Relaxed surfaces of HfZn (Pm-3m)

Miller indices refer to the conventional cell with roughly a = 3.3 Å. A slab's termination, or an adsorbate's site, needn't be the most stable one. Unless it was free, the lattice is the bulk crystal's, which may come from another functional.

A (100) slab with Zn beyond the crystal's formula (Hf4Zn5), relaxed in r2SCAN:
9
Lattice="3.2792 0 0 0 3.2792 0 0 0 28.1166" pbc="T T F"
Zn 1.64 1.64 7.457
Hf 0 0 9.044
Zn 1.64 1.64 10.753
Hf 0 0 12.416
Zn 1.64 1.64 14.058
Hf 0 0 15.701
Zn 1.64 1.64 17.364
Hf 0 0 19.072
Zn 1.64 1.64 20.659

A (100) slab with Hf2 beyond the crystal's formula (Hf10Zn8), relaxed in r2SCAN:
18
Lattice="4.6374 0 0 0 4.6374 0 0 0 28.1166" pbc="T T F"
Hf 2.319 0 7.184
Zn 0 2.319 7.438
Hf 0 0 9.076
Hf 2.319 2.319 9.076
Zn 2.319 0 10.77
Zn 0 2.319 10.792
Hf 0 0 12.41
Hf 2.319 2.319 12.41
Zn 2.319 0 14.058
Zn 0 2.319 14.058
Hf 0 0 15.707
Hf 2.319 2.319 15.707
Zn 2.319 0 17.347
Zn 0 2.319 17.325
Hf 0 0 19.041
Hf 2.319 2.319 19.041
Zn 0 2.319 20.678
Hf 2.319 0 20.932

A (100) slab with Hf3 beyond the crystal's formula (Hf6Zn3), relaxed in r2SCAN:
9
Lattice="3.2792 0 0 0 3.2792 0 0 0 28.1166" pbc="T T F"
Hf 1.64 1.64 7.147
Hf 0 0 9.061
Zn 1.64 1.64 10.765
Hf 0 0 12.397
Zn 1.64 1.64 14.058
Hf 0 0 15.72
Zn 1.64 1.64 17.351
Hf 0 0 19.055
Hf 1.64 1.64 20.97
